Relaxed structures from a DFT study of interstitial H near the interface of Si3N4 on Si(001)

They can include metastable forms and reference structures, such as a clean host or a free molecule. Learned potentials proposed many of the starting structures, and made any amorphous part.

A periodic cell (H19N72Si163, charge +1), relaxed in r2SCAN:
254
Lattice="11.5491 0 0 0 11.5491 0 0.5542 0.4135 28.1478" pbc="T T T"
N 6.866 3.541 0.029
Si 6.556 8.965 0.011
N 11.417 5.033 0.096
N 6.561 10.652 0.113
H 0.09 6.014 0.217
N 4.038 3.936 0.465
N 4.161 0.233 0.566
Si 9.72 0.472 0.781
Si 9.698 8.513 0.935
Si 9.93 4.574 0.965
Si 2.483 3.441 1.125
Si 5.644 3.803 1.21
Si 2.555 11.518 1.22
Si 2.839 7.741 1.304
Si 5.651 11.421 1.401
Si 5.229 7.844 1.533
Si 9.955 2.382 2.215
Si 2.164 5.667 2.3
Si 9.714 6.453 2.303
Si 5.886 5.813 2.501
Si 9.626 10.224 2.48
Si 5.997 1.919 2.57
Si 2.174 9.64 2.569
Si 2.287 1.797 2.701
Si 5.72 9.686 2.921
Si 0.206 6.367 3.479
Si 8.035 2.156 3.728
Si 0.1 9.889 3.749
Si 0.202 2.065 3.759
Si 7.874 6.064 3.777
Si 3.968 5.78 3.892
Si 7.824 9.854 3.951
Si 4.158 1.919 4.057
Si 3.846 9.734 4.217
H 11.456 5.033 4.353
Si 7.932 4.075 5.11
Si 0.166 0.187 5.218
Si 7.891 0.267 5.233
Si 7.846 7.895 5.244
Si 0.167 7.974 5.177
Si 0.192 3.78 5.345
Si 4.066 3.921 5.29
Si 3.957 7.704 5.32
Si 4.011 0.115 5.499
Si 9.8 0.159 6.613
Si 2.136 4.011 6.631
Si 6.028 4.031 6.568
Si 9.77 4.017 6.592
Si 2.037 7.84 6.622
Si 5.931 7.837 6.61
Si 9.793 7.847 6.562
Si 2.023 0.185 6.7
Si 6.014 0.179 6.695
Si 2.048 2.115 8.028
Si 5.977 2.141 7.988
Si 9.794 2.103 7.969
Si 2.052 5.937 7.985
Si 5.969 5.929 7.966
Si 9.817 5.944 7.959
Si 2.07 9.756 7.992
Si 5.971 9.751 7.986
Si 9.803 9.752 7.969
Si 4.021 2.141 9.322
Si 7.883 5.941 9.327
Si 4.014 5.952 9.3
Si 4.022 9.765 9.32
Si 7.889 2.131 9.351
Si 11.685 2.139 9.375
Si 11.711 5.924 9.36
Si 7.88 9.727 9.355
Si 11.716 9.735 9.365
Si 4.019 0.17 10.615
Si 7.884 0.164 10.626
Si 11.715 0.162 10.644
Si 3.997 4.065 10.695
Si 7.878 4.06 10.731
Si 4.015 7.839 10.713
Si 11.714 4.053 10.762
Si 7.87 7.81 10.755
Si 11.726 7.812 10.764
Si 5.947 0.209 11.944
Si 2.104 0.196 11.971
Si 9.796 11.662 11.981
Si 2.112 4.074 12.112
Si 5.912 4.081 12.057
Si 9.794 4.066 12.106
Si 2.12 7.825 12.135
Si 5.916 7.82 12.115
Si 9.795 7.777 12.121
Si 5.88 2.12 13.323
Si 9.805 2.052 13.276
Si 2.073 9.848 13.343
Si 5.974 9.859 13.294
Si 2.146 2.096 13.363
Si 9.794 9.751 13.367
Si 2.14 5.927 13.615
Si 5.879 5.907 13.574
Si 9.801 5.913 13.606
Si 7.852 2.014 14.535
Si 11.727 2.018 14.6
Si 4.044 10.016 14.585
Si 7.862 9.731 14.689
Si 11.706 9.774 14.724
Si 4.025 2.189 14.8
Si 7.809 5.842 14.93
Si 11.762 5.922 14.997
Si 4.025 5.922 15.129
Si 7.85 11.715 15.929
Si 4.121 8.217 15.985
Si 11.641 11.722 16.028
Si 4.013 0.277 16.134
Si 7.87 3.738 16.079
Si 11.721 3.788 16.1
Si 7.77 7.861 16.157
Si 11.84 7.975 16.255
Si 3.998 3.804 16.58
H 9.613 9.787 17.129
Si 9.682 0.679 17.289
Si 9.8 3.152 17.283
Si 9.741 8.299 17.312
Si 2.358 8.681 17.405
Si 6.03 11.698 17.394
Si 1.991 11.787 17.406
Si 5.909 8.53 17.475
Si 6.176 3.217 17.643
Si 1.812 3.309 17.735
N 6.076 10.132 18.189
N 2.11 10.248 18.265
N 1.628 1.642 18.483
N 6.286 1.551 18.453
N 2.772 7.436 18.556
N 5.661 7.376 18.748
H 6.384 6.663 18.806
N 9.812 4 18.869
N 6.657 4.338 18.94
N 1.345 4.53 18.938
H 11.583 7.181 18.909
H 6.809 10.097 18.909
N 4.025 5.103 19.436
Si 4.183 6.836 19.411
N 11.13 9.894 19.445
Si 9.926 11.159 19.406
Si 1.355 7.333 19.547
Si 9.822 8.717 19.614
Si 8.234 4.071 19.666
Si 11.338 4.253 19.753
Si 1.243 10.15 19.796
Si 0.783 1.371 20.051
N 8.745 10.081 20.12
N 10.669 0.875 20.231
Si 6.425 1.688 20.212
Si 5.378 4.305 20.184
Si 2.478 4.895 20.264
H 10.048 1.658 20.403
N 7.833 2.623 20.61
N 1.632 8.735 20.557
N 5.112 2.708 20.692
N 0.511 2.931 20.655
N 1.752 6.333 20.823
N 1.591 11.538 20.809
H 4.003 10.247 20.868
N 9.299 7.764 20.986
H 6.125 8.656 21.045
N 8.399 5.053 21.08
N 4.164 7.177 21.187
N 10.958 5.074 21.263
N 5.998 0.565 21.5
Si 2.586 7.728 21.531
H 6.525 5.798 21.6
Si 8.348 9.218 21.594
N 5.791 5.104 21.665
Si 9.601 6.153 21.674
N 6.623 9.218 21.736
N 3.1 4.377 21.813
N 3.992 10.397 21.879
Si 11.255 3.495 22.039
Si 8.303 3.594 21.988
Si 4.89 1.8 22.146
Si 4.294 5.707 22.21
Si 2.659 11.477 22.223
Si 5.704 10.575 22.282
N 3.176 1.578 22.359
N 9.79 2.786 22.378
H 11.603 8.761 22.467
Si 2.511 3.11 22.831
H 11.031 11.581 22.785
N 11.315 7.978 23.044
N 2.419 8.08 23.118
N 0.826 3.047 23.213
N 8.968 9.545 23.225
N 9.294 6.421 23.412
N 7.995 3.814 23.704
N 8.226 0.951 23.843
N 5.446 2.041 23.806
Si 9.823 8.089 23.817
N 2.104 10.843 23.803
N 10.897 11.533 23.796
Si 9.109 2.42 23.896
N 4.225 5.95 23.916
Si 1.109 7.434 23.929
N 6.055 10.829 23.994
N 1.361 5.792 24.088
H 4.439 7.928 24.239
Si 9.233 11.089 24.159
Si 2.672 9.252 24.313
Si 6.592 0.888 24.428
N 3.084 3.531 24.374
H 0.595 5.274 24.505
Si 8.396 5.332 24.469
Si 2.829 5.206 24.738
N 4.304 8.826 24.696
Si 11.985 2.746 24.832
Si 0.802 11.544 24.758
N 7.047 6.305 24.884
Si 5.501 5.641 25.014
N 10.278 2.512 25.072
Si 4.473 2.8 25.058
N 1.409 8.437 25.326
Si 5.56 9.778 25.274
N 1.296 1.488 25.526
N 10.1 8.402 25.545
N 5.246 4.139 25.79
N 8.816 10.851 25.841
N 11.948 4.085 25.899
N 9.118 4.893 26.008
N 11.887 10.722 26.134
N 6.584 1.018 26.177
Si 10.308 3.727 26.244
Si 11.663 9.043 26.247
N 3.931 1.735 26.307
N 6.985 8.847 26.271
Si 8.82 9.238 26.328
Si 6.773 7.081 26.437
N 2.819 5.339 26.484
N 4.763 10.582 26.523
N 5.2 6.521 26.573
Si 2.312 1.716 26.922
Si 8.009 0.4 27.015
Si 5.046 0.641 26.988
H 4.027 10.053 26.969
Si 1.421 4.577 27.149
Si 4.447 5.064 27.064
H 10.262 3.276 27.634
Si 8.584 5.095 27.67
N 7.796 6.597 27.69
Si 12.003 11.084 27.807
N 9.038 1.34 27.894
N 2.056 3.179 27.933
H 2.992 8.328 28.026
N 8.838 9.025 28.04
N 11.605 9.261 28.02
N 2.043 11.885 27.985
H 7.755 2.986 28.109
H 8.4 7.328 28.053

A periodic cell (H19N72Si163, net moment 1 μB), relaxed in r2SCAN:
254
Lattice="11.5491 0 0 0 11.5491 0 0.5542 0.4135 28.1478" pbc="T T T"
N 6.88 3.548 0.018
Si 6.568 8.961 0.032
N 11.405 5.059 0.07
N 6.563 10.649 0.112
H 0.145 6.007 0.281
N 4.056 3.954 0.445
N 4.162 0.223 0.564
Si 9.723 0.487 0.773
Si 9.905 4.62 0.933
Si 9.723 8.495 0.966
Si 2.502 3.476 1.129
Si 5.655 3.812 1.2
Si 2.553 11.519 1.224
Si 2.829 7.73 1.327
Si 5.652 11.421 1.404
Si 5.223 7.841 1.538
Si 9.919 2.459 2.122
Si 2.137 5.669 2.34
Si 9.775 6.419 2.372
Si 5.896 5.815 2.502
Si 9.639 10.241 2.478
Si 5.997 1.925 2.569
Si 2.178 9.643 2.575
Si 2.3 1.817 2.674
Si 5.728 9.684 2.924
Si 0.231 2.487 3.51
Si 8.048 2.169 3.716
Si 0.198 6.085 3.695
Si 7.882 6.054 3.768
Si 0.105 9.842 3.752
Si 3.976 5.776 3.883
Si 7.838 9.848 3.949
Si 4.151 1.933 4.061
Si 3.853 9.73 4.219
H 11.52 1.252 4.563
Si 7.935 4.078 5.112
Si 0.192 4.176 5.112
Si 7.916 0.264 5.225
Si 0.171 7.926 5.152
Si 7.859 7.885 5.243
Si 4.057 3.931 5.299
Si 3.958 7.696 5.322
Si 4.027 0.113 5.493
Si 0.192 11.436 5.455
Si 9.833 4.035 6.511
Si 2.073 4.015 6.56
Si 6.029 4.023 6.562
Si 2.031 7.832 6.62
Si 5.938 7.831 6.604
Si 9.81 7.842 6.561
Si 9.772 0.111 6.681
Si 6.033 0.174 6.69
Si 2.087 0.148 6.774
Si 9.823 2.131 7.922
Si 9.816 5.925 7.938
Si 2.046 2.144 7.997
Si 5.986 2.136 7.982
Si 2.062 5.913 7.963
Si 5.974 5.921 7.962
Si 2.101 9.717 8.029
Si 5.979 9.741 7.986
Si 9.782 9.713 8.006
Si 4.019 2.138 9.302
Si 7.917 2.132 9.322
Si 4.016 5.939 9.292
Si 7.891 5.929 9.318
Si 11.716 5.916 9.339
Si 4.046 9.736 9.346
Si 11.693 2.134 9.358
Si 7.867 9.701 9.383
Si 11.721 9.722 9.369
Si 4.024 0.167 10.603
Si 7.892 0.165 10.612
Si 11.72 0.157 10.634
Si 7.885 4.048 10.721
Si 11.72 4.047 10.747
Si 4.006 4.054 10.688
Si 4.031 7.812 10.726
Si 7.864 7.784 10.768
Si 11.731 7.796 10.759
Si 5.953 0.208 11.931
Si 2.109 0.189 11.961
Si 9.801 11.657 11.971
Si 2.116 4.066 12.101
Si 5.92 4.069 12.051
Si 9.802 4.058 12.096
Si 2.124 7.812 12.131
Si 5.921 7.795 12.131
Si 9.8 7.765 12.118
Si 9.81 2.045 13.268
Si 5.885 2.112 13.319
Si 2.078 9.841 13.334
Si 5.979 9.853 13.283
Si 2.15 2.089 13.355
Si 9.799 9.744 13.358
Si 2.145 5.915 13.61
Si 5.885 5.887 13.581
Si 9.806 5.903 13.602
Si 7.858 2.007 14.529
Si 11.732 2.012 14.593
Si 4.05 10.01 14.576
Si 7.866 9.726 14.681
Si 11.711 9.769 14.716
Si 4.028 2.183 14.794
Si 7.817 5.831 14.93
Si 11.766 5.914 14.993
Si 4.027 5.912 15.128
Si 7.854 11.708 15.925
Si 4.124 8.211 15.979
Si 11.646 11.716 16.021
Si 4.017 0.271 16.128
Si 7.875 3.728 16.077
Si 11.724 3.781 16.095
Si 7.774 7.856 16.151
Si 11.844 7.971 16.248
Si 3.999 3.797 16.575
H 9.617 9.784 17.126
Si 9.688 0.673 17.283
Si 9.805 3.144 17.279
Si 9.744 8.296 17.306
Si 2.361 8.678 17.398
Si 6.033 11.694 17.388
Si 1.995 11.784 17.401
Si 5.912 8.525 17.468
Si 6.177 3.212 17.637
Si 1.815 3.305 17.73
N 6.078 10.127 18.184
N 2.114 10.244 18.261
N 6.287 1.546 18.45
N 1.631 1.638 18.481
N 2.774 7.434 18.552
N 5.665 7.373 18.745
H 6.384 6.655 18.798
N 9.816 3.996 18.864
N 6.658 4.336 18.933
N 1.347 4.527 18.933
H 11.587 7.179 18.904
H 6.813 10.092 18.902
N 4.026 5.101 19.43
Si 4.185 6.835 19.406
N 11.134 9.894 19.441
Si 9.931 11.159 19.401
Si 1.358 7.333 19.543
Si 9.825 8.718 19.607
Si 8.236 4.069 19.657
Si 11.341 4.25 19.75
Si 1.247 10.149 19.792
Si 0.787 1.368 20.049
N 8.749 10.081 20.115
N 10.673 0.872 20.23
Si 6.426 1.687 20.207
Si 5.38 4.303 20.178
Si 2.479 4.894 20.258
H 10.053 1.655 20.406
N 7.835 2.622 20.601
N 1.634 8.733 20.552
N 5.115 2.707 20.688
N 0.513 2.928 20.652
N 1.754 6.332 20.818
N 1.595 11.536 20.806
H 4.009 10.255 20.863
N 9.302 7.766 20.978
H 6.134 8.665 21.033
N 8.401 5.053 21.07
N 4.164 7.176 21.181
N 10.96 5.072 21.258
N 6.001 0.565 21.496
Si 2.586 7.727 21.529
H 6.525 5.799 21.593
Si 8.355 9.22 21.592
N 5.791 5.104 21.656
Si 9.603 6.155 21.667
N 6.629 9.22 21.73
N 3.101 4.373 21.805
N 3.997 10.399 21.875
Si 11.257 3.494 22.037
Si 8.306 3.594 21.978
Si 4.893 1.8 22.144
Si 4.293 5.705 22.202
Si 2.662 11.476 22.223
Si 5.709 10.576 22.281
N 3.179 1.578 22.355
N 9.791 2.784 22.37
H 11.606 8.774 22.479
Si 2.512 3.109 22.829
H 11.034 11.585 22.79
N 11.317 7.982 23.043
N 2.42 8.084 23.114
N 0.827 3.047 23.211
N 8.973 9.548 23.221
N 9.295 6.426 23.4
N 7.993 3.816 23.689
N 8.229 0.951 23.844
N 5.448 2.041 23.803
Si 9.826 8.092 23.819
N 2.108 10.845 23.801
N 10.901 11.534 23.8
Si 9.108 2.423 23.89
N 4.219 5.952 23.903
Si 1.111 7.437 23.929
N 6.06 10.83 23.99
N 1.359 5.793 24.081
H 4.449 7.934 24.223
Si 9.238 11.089 24.165
Si 2.678 9.253 24.314
Si 6.594 0.889 24.429
N 3.087 3.533 24.368
H 0.596 5.28 24.513
Si 8.388 5.339 24.452
Si 2.828 5.208 24.734
N 4.313 8.83 24.682
Si 11.986 2.751 24.835
Si 0.809 11.548 24.764
N 7.041 6.318 24.858
Si 5.498 5.65 24.999
N 10.278 2.523 25.062
Si 4.476 2.805 25.058
N 1.415 8.438 25.325
Si 5.566 9.78 25.275
N 1.299 1.494 25.527
N 10.105 8.404 25.545
N 5.25 4.149 25.776
N 8.82 10.847 25.843
N 11.946 4.091 25.898
N 9.111 4.905 25.981
N 11.897 10.721 26.135
N 6.582 1.014 26.174
Si 10.3 3.743 26.231
N 3.934 1.742 26.307
N 6.989 8.856 26.267
Si 11.672 9.044 26.255
Si 8.829 9.235 26.344
Si 6.766 7.095 26.416
N 2.819 5.347 26.474
N 5.193 6.534 26.545
N 4.752 10.587 26.509
Si 2.315 1.731 26.93
Si 8.007 0.397 27.015
Si 5.043 0.64 26.989
H 4.044 10.043 26.983
Si 1.421 4.59 27.15
Si 4.451 5.077 27.053
H 10.234 3.29 27.618
Si 8.582 5.113 27.647
N 7.78 6.605 27.664
Si 12.005 11.089 27.811
N 9.038 1.342 27.88
N 2.068 3.197 27.928
H 2.996 8.329 28.046
N 11.61 9.264 28.023
N 2.044 11.894 27.984
H 7.776 2.994 28.106
H 8.378 7.33 28.052
N 8.851 9.014 28.055

A periodic cell (H19N72Si163, net moment 1 μB), relaxed in r2SCAN:
254
Lattice="11.5491 0 0 0 11.5491 0 0.5542 0.4135 28.1478" pbc="T T T"
N 6.863 3.56 0.021
Si 6.561 8.975 0.041
N 11.408 5.059 0.086
N 6.563 10.667 0.109
H 0.137 6.013 0.28
N 4.039 3.935 0.464
N 4.149 0.213 0.569
Si 9.705 0.541 0.668
Si 9.927 4.606 0.978
Si 9.714 8.553 0.974
Si 2.482 3.461 1.147
Si 5.644 3.807 1.212
Si 2.542 11.511 1.241
Si 2.825 7.709 1.323
Si 5.644 11.422 1.408
Si 5.218 7.832 1.536
Si 9.956 2.392 2.199
Si 2.132 5.654 2.351
Si 9.78 6.433 2.402
Si 5.894 5.809 2.511
Si 5.99 1.922 2.574
Si 2.184 9.612 2.578
Si 9.677 10.246 2.627
Si 2.267 1.798 2.703
Si 5.723 9.671 2.922
H 9.795 0.115 3.241
Si 8.033 2.142 3.725
Si 0.192 6.025 3.715
Si 0.192 2.113 3.777
Si 7.881 6.036 3.78
Si 0.167 9.783 3.826
Si 3.975 5.761 3.892
Si 7.803 9.801 3.986
Si 4.145 1.917 4.056
Si 3.855 9.719 4.22
Si 0.183 4.071 5.109
Si 7.932 4.059 5.118
Si 0.174 0.181 5.189
Si 7.888 0.246 5.227
Si 0.205 7.86 5.191
Si 4.051 3.913 5.304
Si 3.96 7.686 5.326
Si 7.847 7.852 5.269
Si 4.008 0.106 5.496
Si 9.831 4.037 6.52
Si 9.813 0.155 6.593
Si 2.066 4.006 6.566
Si 6.023 4.012 6.566
Si 2.049 7.81 6.648
Si 5.929 7.814 6.622
Si 9.818 7.835 6.566
Si 2.015 0.181 6.69
Si 6.013 0.168 6.692
Si 9.815 2.126 7.915
Si 9.816 5.925 7.945
Si 2.045 2.13 7.991
Si 5.977 2.128 7.987
Si 2.067 5.896 7.98
Si 5.967 5.905 7.974
Si 2.074 9.749 7.984
Si 5.971 9.739 7.984
Si 9.809 9.751 7.955
Si 4.01 2.137 9.304
Si 7.913 2.132 9.318
Si 4.015 5.927 9.306
Si 7.89 5.929 9.321
Si 11.715 5.913 9.345
Si 7.887 9.723 9.344
Si 4.021 9.757 9.317
Si 11.688 2.134 9.35
Si 11.719 9.729 9.356
Si 4.019 0.169 10.603
Si 7.893 0.168 10.606
Si 11.717 0.16 10.629
Si 4.002 4.047 10.697
Si 7.883 4.047 10.721
Si 11.717 4.043 10.748
Si 4.016 7.828 10.706
Si 7.873 7.803 10.744
Si 11.728 7.802 10.75
Si 5.952 0.209 11.927
Si 2.104 0.192 11.962
Si 9.8 11.659 11.97
Si 2.111 4.065 12.105
Si 5.919 4.068 12.052
Si 9.799 4.057 12.097
Si 2.119 7.818 12.127
Si 5.919 7.815 12.105
Si 9.798 7.771 12.111
Si 9.807 2.045 13.271
Si 5.884 2.111 13.32
Si 2.074 9.844 13.335
Si 5.977 9.858 13.281
Si 2.145 2.089 13.359
Si 9.796 9.746 13.358
Si 2.14 5.92 13.607
Si 5.883 5.901 13.564
Si 9.803 5.907 13.597
Si 7.855 2.008 14.533
Si 11.727 2.014 14.598
Si 4.046 10.013 14.576
Si 7.863 9.728 14.681
Si 11.707 9.77 14.718
Si 4.026 2.183 14.794
Si 7.811 5.838 14.924
Si 11.763 5.918 14.991
Si 4.027 5.918 15.119
Si 7.851 11.71 15.927
Si 4.121 8.214 15.98
Si 11.642 11.717 16.025
Si 4.014 0.273 16.131
Si 7.87 3.734 16.076
Si 11.72 3.785 16.098
Si 7.77 7.858 16.152
Si 11.84 7.972 16.25
Si 3.998 3.8 16.573
H 9.612 9.783 17.131
Si 9.683 0.676 17.286
Si 9.799 3.149 17.283
Si 9.74 8.295 17.309
Si 2.358 8.678 17.401
Si 6.03 11.696 17.391
Si 1.991 11.785 17.403
Si 5.908 8.527 17.471
Si 6.175 3.216 17.64
Si 1.811 3.308 17.733
N 6.075 10.129 18.188
N 2.11 10.245 18.264
N 6.286 1.549 18.453
N 1.627 1.64 18.484
N 2.771 7.437 18.557
H 6.38 6.659 18.803
N 5.661 7.377 18.751
N 9.81 3.999 18.87
N 6.655 4.338 18.939
N 1.343 4.528 18.94
H 11.584 7.181 18.909
H 6.812 10.093 18.904
N 4.023 5.105 19.436
Si 4.181 6.837 19.413
N 11.13 9.893 19.444
Si 9.926 11.158 19.403
Si 1.355 7.335 19.548
Si 9.821 8.716 19.612
Si 8.232 4.071 19.667
Si 11.336 4.252 19.756
Si 1.242 10.149 19.795
Si 0.781 1.37 20.05
N 8.745 10.079 20.118
N 10.667 0.872 20.232
Si 6.422 1.689 20.211
Si 5.376 4.306 20.182
Si 2.476 4.896 20.265
H 10.046 1.655 20.405
N 7.829 2.624 20.612
N 1.631 8.735 20.558
N 5.108 2.709 20.689
N 0.506 2.928 20.656
N 1.749 6.333 20.824
N 1.589 11.537 20.807
H 4.002 10.254 20.861
N 9.3 7.765 20.985
H 6.133 8.666 21.029
N 8.397 5.054 21.081
N 4.16 7.176 21.19
N 10.956 5.073 21.265
N 5.994 0.566 21.498
Si 2.582 7.728 21.536
H 6.524 5.796 21.6
Si 8.351 9.219 21.595
N 5.788 5.104 21.663
Si 9.599 6.155 21.678
N 6.624 9.22 21.73
N 3.098 4.377 21.813
N 3.99 10.398 21.873
Si 11.251 3.493 22.042
Si 8.3 3.596 21.991
Si 4.884 1.802 22.144
Si 4.293 5.706 22.213
Si 2.657 11.476 22.222
Si 5.702 10.574 22.279
N 3.17 1.58 22.355
N 9.786 2.786 22.381
H 11.601 8.774 22.49
Si 2.507 3.112 22.834
H 11.02 11.602 22.783
N 11.313 7.983 23.055
N 2.415 8.085 23.122
N 0.823 3.049 23.216
N 8.968 9.547 23.225
N 9.292 6.426 23.413
N 7.992 3.82 23.705
N 8.22 0.955 23.85
N 5.437 2.043 23.802
Si 9.82 8.093 23.828
N 2.103 10.845 23.8
N 10.893 11.542 23.793
Si 9.105 2.426 23.903
N 4.224 5.95 23.917
Si 1.108 7.436 23.939
N 6.051 10.827 23.989
N 1.362 5.794 24.09
H 4.444 7.93 24.225
Si 9.23 11.092 24.162
Si 2.674 9.254 24.32
Si 6.58 0.888 24.422
N 3.082 3.533 24.374
H 0.599 5.279 24.521
Si 8.391 5.339 24.474
Si 2.829 5.208 24.744
N 4.308 8.824 24.687
Si 11.985 2.756 24.84
Si 0.803 11.555 24.753
N 7.043 6.314 24.883
Si 5.5 5.645 25.02
N 10.277 2.528 25.073
Si 4.467 2.8 25.065
N 1.41 8.439 25.335
Si 5.561 9.777 25.277
N 1.293 1.496 25.529
N 10.098 8.408 25.556
N 5.243 4.141 25.79
N 8.808 10.848 25.838
N 11.95 4.097 25.902
N 9.116 4.906 26.007
N 11.891 10.725 26.121
N 6.554 1.009 26.164
Si 10.306 3.745 26.246
N 3.92 1.737 26.312
N 6.987 8.854 26.278
Si 11.663 9.052 26.257
Si 6.772 7.09 26.442
Si 8.82 9.241 26.35
N 2.82 5.344 26.485
N 4.742 10.578 26.512
N 5.2 6.522 26.573
Si 2.302 1.73 26.939
Si 7.981 0.405 26.988
Si 5.025 0.632 26.994
H 4.044 10.024 26.992
Si 4.447 5.065 27.072
Si 1.419 4.591 27.16
H 10.275 3.319 27.643
Si 8.59 5.112 27.679
N 7.803 6.614 27.684
N 9.012 1.396 27.803
Si 11.994 11.106 27.791
N 2.054 3.192 27.938
H 2.986 8.305 28.042
N 11.596 9.3 28.029
N 2.026 11.895 27.997
H 7.747 3.004 28.082
H 8.393 7.34 28.078
N 8.848 9.044 28.068
